Relaxed surfaces of InGaAs2 (Pmn21)

Miller indices refer to the conventional cell with roughly a = 4.1 Å, b = 8.3 Å, c = 5.9 Å. A slab's termination, or an adsorbate's site, needn't be the most stable one. Unless it was free, the lattice is the bulk crystal's, which may come from another functional.

A (100) slab (12 As, 6 Ga and 6 In atoms), relaxed in r2SCAN+rVV10:
24
Lattice="5.862 0 0 0 8.3065 0 0 0 24.6786" pbc="T T F"
As 4.347 7.13 6.797
As 4.584 3.255 7.024
In 3.256 1.07 7.583
Ga 3.253 5.165 7.681
In 5.738 7.185 9.059
As 1.243 1.122 9.224
Ga 5.764 3.177 9.183
As 1.459 5.09 9.318
As 4.215 7.168 11.23
In 2.823 1.092 11.347
As 4.409 3.213 11.275
Ga 2.86 5.136 11.369
Ga 5.791 3.17 13.31
In 5.754 7.215 13.331
As 1.284 1.138 13.449
As 1.478 5.093 13.404
As 4.39 3.216 15.361
Ga 2.833 5.13 15.496
As 4.174 7.184 15.454
In 2.807 1.121 15.62
Ga 0.322 3.141 16.997
In 0.325 7.237 17.096
As 1.653 5.052 17.655
As 1.416 1.177 17.882

A (010) slab (8 As, 4 Ga and 4 In atoms), relaxed in r2SCAN+rVV10:
16
Lattice="4.1354 0 0 0 5.862 0 0 0 28.7239" pbc="T T F"
As 0 1.21 6.906
In 2.068 2.596 7.61
Ga 0 0.122 9.119
As 2.068 4.593 9.295
As 0 1.63 11.1
Ga 2.068 3.02 11.208
In 0 0.068 13.216
As 2.068 4.344 13.248
As 0 1.413 15.476
In 2.068 2.998 15.508
Ga 0 0.089 17.516
As 2.068 4.561 17.624
As 0 1.662 19.428
Ga 2.068 3.053 19.604
In 0 5.527 21.114
As 2.068 4.141 21.818

A (122) slab (20 As, 10 Ga and 10 In atoms), relaxed in r2SCAN+rVV10 with the first 8 atoms held:
40
Lattice="10.1375 0 0 -3.3896 9.5849 0 0 0 22.8963" pbc="T T F"
As 0.77 7.454 11.315
As 0.778 0.439 11.415
Ga 6.764 5.03 11.425
In 3.373 7.427 11.411
In 3.381 0.37 11.487
Ga 0.008 2.754 11.495
As 4.284 4.955 11.47
As 7.666 2.752 11.582
As 0.73 0.156 6.854
As 7.445 2.746 6.972
As 0.784 7.15 7.15
As 4.133 4.961 7.268
In -0.195 2.457 7.676
In -0.208 9.515 7.668
Ga 6.501 4.787 7.837
Ga 3.105 7.073 7.834
As 4.187 8.695 9.241
In 6.806 8.7 9.21
As 4.191 1.644 9.346
In 6.804 1.636 9.306
Ga 0.009 6.234 9.309
Ga 3.374 3.951 9.389
As 7.664 6.2 9.426
As 0.899 3.953 9.522
As 7.516 6.273 13.414
As 0.954 3.852 13.492
As 4.149 8.808 13.519
As 4.346 1.592 13.621
Ga 6.832 1.565 13.621
Ga 3.434 3.891 13.581
In -0.011 6.321 13.574
In 6.765 8.783 13.62
Ga 3.191 0.077 15.122
Ga -0.116 2.363 15.072
In 6.501 4.664 15.18
In 3.049 7.183 15.223
As 7.693 2.418 15.773
As 3.977 4.816 15.807
As 0.899 0.319 15.859
As 0.561 7.503 15.89

A (001) slab (24 As, 12 Ga and 12 In atoms), relaxed in r2SCAN+rVV10 with the first 28 atoms held:
48
Lattice="8.2709 0 0 0 8.3065 0 0 0 31.9417" pbc="T T F"
As 2.068 1.138 11.448
As 6.203 1.138 11.448
As 2.068 5.08 11.676
As 6.203 5.08 11.676
In 0 1.115 13.032
In 4.135 1.115 13.032
Ga 0 5.122 13.048
Ga 4.135 5.122 13.048
As 0 7.168 14.379
As 4.135 7.168 14.379
As 0 3.226 14.607
As 4.135 3.226 14.607
Ga 2.068 3.184 15.979
Ga 6.203 3.184 15.979
In 2.068 7.192 15.963
In 6.203 7.192 15.963
As 2.068 1.138 17.31
As 6.203 1.138 17.31
As 2.068 5.08 17.538
As 6.203 5.08 17.538
In 0 1.115 18.894
In 4.135 1.115 18.894
Ga 0 5.122 18.91
Ga 4.135 5.122 18.91
As 0 7.168 20.241
As 4.135 7.168 20.241
As 0 3.226 20.469
As 4.135 3.226 20.469
In 0 1.092 8.331
Ga 4.135 5.177 8.349
As 0 6.908 8.344
As 4.135 7.457 8.366
As 4.135 2.908 8.66
As 0 3.56 8.661
Ga 2.053 3.191 10.109
Ga 6.218 3.191 10.109
In 2.052 7.187 10.059
In 6.219 7.187 10.059
In 2.058 7.226 21.842
In 6.213 7.226 21.842
Ga 2.054 3.168 21.864
Ga 6.216 3.168 21.864
As 1.678 1.151 23.339
As 6.593 1.151 23.339
As 2.293 5.087 23.487
As 5.978 5.087 23.487
In 4.135 1.165 23.615
Ga 0 5.081 23.564
